Relaxed structures: TiPt5P

Shear strain was applied to TiPt5P between [110] and [001]. The strain is the decrease of the right angle between them, in hundredths of a radian. Indices refer to the conventional cell of the ordered crystal (P4/mmm). Only the atoms relaxed in the strained cells.

TiPt5P (P4/mmm), relaxed in LDA (VASP):
{"group": "P4/mmm", "cell": {"a": 3.899, "c": 6.807}, "sites": [["P", "1d", 0.5, 0.5, 0.5], ["Pt", "1c", 0.5, 0.5, 0], ["Pt", "4i", 0, 0.5, 0.2861], ["Ti", "1a", 0, 0, 0]]}

TiPt5P (P4/mmm), relaxed in r2SCAN-L (VASP):
{"group": "P4/mmm", "cell": {"a": 3.964, "c": 6.926}, "sites": [["P", "1d", 0.5, 0.5, 0.5], ["Pt", "1c", 0.5, 0.5, 0], ["Pt", "4i", 0, 0.5, 0.2854], ["Ti", "1a", 0, 0, 0]]}

TiPt5P (P4/mmm), +0.75% shear strain between [110] and [001], relaxed in r2SCAN (our DFT code):
{"group": "C2/m", "cell": {"a": 5.562, "b": 5.562, "c": 6.877, "beta": 90.43}, "sites": [["P", "2d", 0, 0.5, 0.5], ["Pt", "2b", 0, 0.5, 0], ["Pt", "8j", 0.2497, 0.2499, 0.7129], ["Ti", "2a", 0, 0, 0]]}

TiPt5P (P4/mmm), +0.75% shear strain between [110] and [001], relaxed in PBEsol (our DFT code):
{"group": "C2/m", "cell": {"a": 5.539, "b": 5.539, "c": 6.829, "beta": 90.43}, "sites": [["P", "2d", 0, 0.5, 0.5], ["Pt", "2b", 0, 0.5, 0], ["Pt", "8j", 0.2497, 0.2499, 0.713], ["Ti", "2a", 0, 0, 0]]}

TiPt5P (P4/mmm), +0.75% shear strain between [110] and [001], relaxed in LDA (VASP):
{"group": "C2/m", "cell": {"a": 5.515, "b": 5.515, "c": 6.807, "beta": 90.43}, "sites": [["P", "2d", 0, 0.5, 0.5], ["Pt", "2b", 0, 0.5, 0], ["Pt", "8j", 0.2497, 0.2499, 0.7139], ["Ti", "2a", 0, 0, 0]]}

TiPt5P (P4/mmm), +0.75% shear strain between [110] and [001], relaxed in r2SCAN+rVV10 (our DFT code):
{"group": "C2/m", "cell": {"a": 5.544, "b": 5.544, "c": 6.853, "beta": 90.43}, "sites": [["P", "2d", 0, 0.5, 0.5], ["Pt", "2b", 0, 0.5, 0], ["Pt", "8j", 0.2497, 0.2499, 0.7128], ["Ti", "2a", 0, 0, 0]]}

TiPt5P (P4/mmm), +0.75% shear strain between [110] and [001], relaxed in r2SCAN-L (VASP):
{"group": "C2/m", "cell": {"a": 5.606, "b": 5.606, "c": 6.927, "beta": 90.43}, "sites": [["P", "2d", 0, 0.5, 0.5], ["Pt", "2b", 0, 0.5, 0], ["Pt", "8j", 0.2495, 0.2499, 0.7146], ["Ti", "2a", 0, 0, 0]]}

TiPt5P (P4/mmm), +0.75% shear strain between [110] and [001], relaxed in HSE06 (our DFT code):
{"group": "C2/m", "cell": {"a": 5.55, "b": 5.55, "c": 6.833, "beta": 90.43}, "sites": [["P", "2d", 0, 0.5, 0.5], ["Pt", "2b", 0, 0.5, 0], ["Pt", "8j", 0.2498, 0.2499, 0.7113], ["Ti", "2a", 0, 0, 0]]}

TiPt5P (P4/mmm), +1.5% shear strain between [110] and [001], relaxed in r2SCAN (our DFT code):
{"group": "C2/m", "cell": {"a": 5.562, "b": 5.562, "c": 6.877, "beta": 90.86}, "sites": [["P", "2d", 0, 0.5, 0.5], ["Pt", "2b", 0, 0.5, 0], ["Pt", "8j", 0.2493, 0.2498, 0.7129], ["Ti", "2a", 0, 0, 0]]}

TiPt5P (P4/mmm), +1.5% shear strain between [110] and [001], relaxed in PBEsol (our DFT code):
{"group": "C2/m", "cell": {"a": 5.539, "b": 5.539, "c": 6.829, "beta": 90.86}, "sites": [["P", "2d", 0, 0.5, 0.5], ["Pt", "2b", 0, 0.5, 0], ["Pt", "8j", 0.2493, 0.2498, 0.713], ["Ti", "2a", 0, 0, 0]]}

TiPt5P (P4/mmm), +1.5% shear strain between [110] and [001], relaxed in LDA (VASP):
{"group": "C2/m", "cell": {"a": 5.515, "b": 5.515, "c": 6.807, "beta": 90.86}, "sites": [["P", "2d", 0, 0.5, 0.5], ["Pt", "2b", 0, 0.5, 0], ["Pt", "8j", 0.2493, 0.2498, 0.7139], ["Ti", "2a", 0, 0, 0]]}

TiPt5P (P4/mmm), +1.5% shear strain between [110] and [001], relaxed in r2SCAN+rVV10 (our DFT code):
{"group": "C2/m", "cell": {"a": 5.544, "b": 5.544, "c": 6.853, "beta": 90.86}, "sites": [["P", "2d", 0, 0.5, 0.5], ["Pt", "2b", 0, 0.5, 0], ["Pt", "8j", 0.2493, 0.2498, 0.7128], ["Ti", "2a", 0, 0, 0]]}

TiPt5P (P4/mmm), +1.5% shear strain between [110] and [001], relaxed in r2SCAN-L (VASP):
{"group": "C2/m", "cell": {"a": 5.606, "b": 5.606, "c": 6.927, "beta": 90.86}, "sites": [["P", "2d", 0, 0.5, 0.5], ["Pt", "2b", 0, 0.5, 0], ["Pt", "8j", 0.249, 0.2498, 0.7146], ["Ti", "2a", 0, 0, 0]]}

TiPt5P (P4/mmm), +1.5% shear strain between [110] and [001], relaxed in HSE06 (our DFT code):
{"group": "C2/m", "cell": {"a": 5.55, "b": 5.55, "c": 6.833, "beta": 90.86}, "sites": [["P", "2d", 0, 0.5, 0.5], ["Pt", "2b", 0, 0.5, 0], ["Pt", "8j", 0.2495, 0.2499, 0.7113], ["Ti", "2a", 0, 0, 0]]}

TiPt5P (P4/mmm), +2.25% shear strain between [110] and [001], relaxed in r2SCAN (our DFT code):
{"group": "C2/m", "cell": {"a": 5.562, "b": 5.562, "c": 6.877, "beta": 91.29}, "sites": [["P", "2d", 0, 0.5, 0.5], ["Pt", "2b", 0, 0.5, 0], ["Pt", "8j", 0.249, 0.2497, 0.7129], ["Ti", "2a", 0, 0, 0]]}

TiPt5P (P4/mmm), +2.25% shear strain between [110] and [001], relaxed in PBEsol (our DFT code):
{"group": "C2/m", "cell": {"a": 5.539, "b": 5.539, "c": 6.829, "beta": 91.29}, "sites": [["P", "2d", 0, 0.5, 0.5], ["Pt", "2b", 0, 0.5, 0], ["Pt", "8j", 0.2489, 0.2497, 0.713], ["Ti", "2a", 0, 0, 0]]}

TiPt5P (P4/mmm), +2.25% shear strain between [110] and [001], relaxed in LDA (VASP):
{"group": "C2/m", "cell": {"a": 5.515, "b": 5.515, "c": 6.807, "beta": 91.29}, "sites": [["P", "2d", 0, 0.5, 0.5], ["Pt", "2b", 0, 0.5, 0], ["Pt", "8j", 0.2489, 0.2497, 0.7139], ["Ti", "2a", 0, 0, 0]]}

TiPt5P (P4/mmm), +2.25% shear strain between [110] and [001], relaxed in r2SCAN+rVV10 (our DFT code):
{"group": "C2/m", "cell": {"a": 5.544, "b": 5.544, "c": 6.853, "beta": 91.29}, "sites": [["P", "2d", 0, 0.5, 0.5], ["Pt", "2b", 0, 0.5, 0], ["Pt", "8j", 0.2489, 0.2497, 0.7128], ["Ti", "2a", 0, 0, 0]]}

TiPt5P (P4/mmm), +2.25% shear strain between [110] and [001], relaxed in r2SCAN-L (VASP):
{"group": "C2/m", "cell": {"a": 5.607, "b": 5.606, "c": 6.927, "beta": 91.29}, "sites": [["P", "2d", 0, 0.5, 0.5], ["Pt", "2b", 0, 0.5, 0], ["Pt", "8j", 0.2484, 0.2497, 0.7146], ["Ti", "2a", 0, 0, 0]]}

TiPt5P (P4/mmm), +2.25% shear strain between [110] and [001], relaxed in HSE06 (our DFT code):
{"group": "C2/m", "cell": {"a": 5.55, "b": 5.55, "c": 6.833, "beta": 91.29}, "sites": [["P", "2d", 0, 0.5, 0.5], ["Pt", "2b", 0, 0.5, 0], ["Pt", "8j", 0.2491, 0.2498, 0.7113], ["Ti", "2a", 0, 0, 0]]}
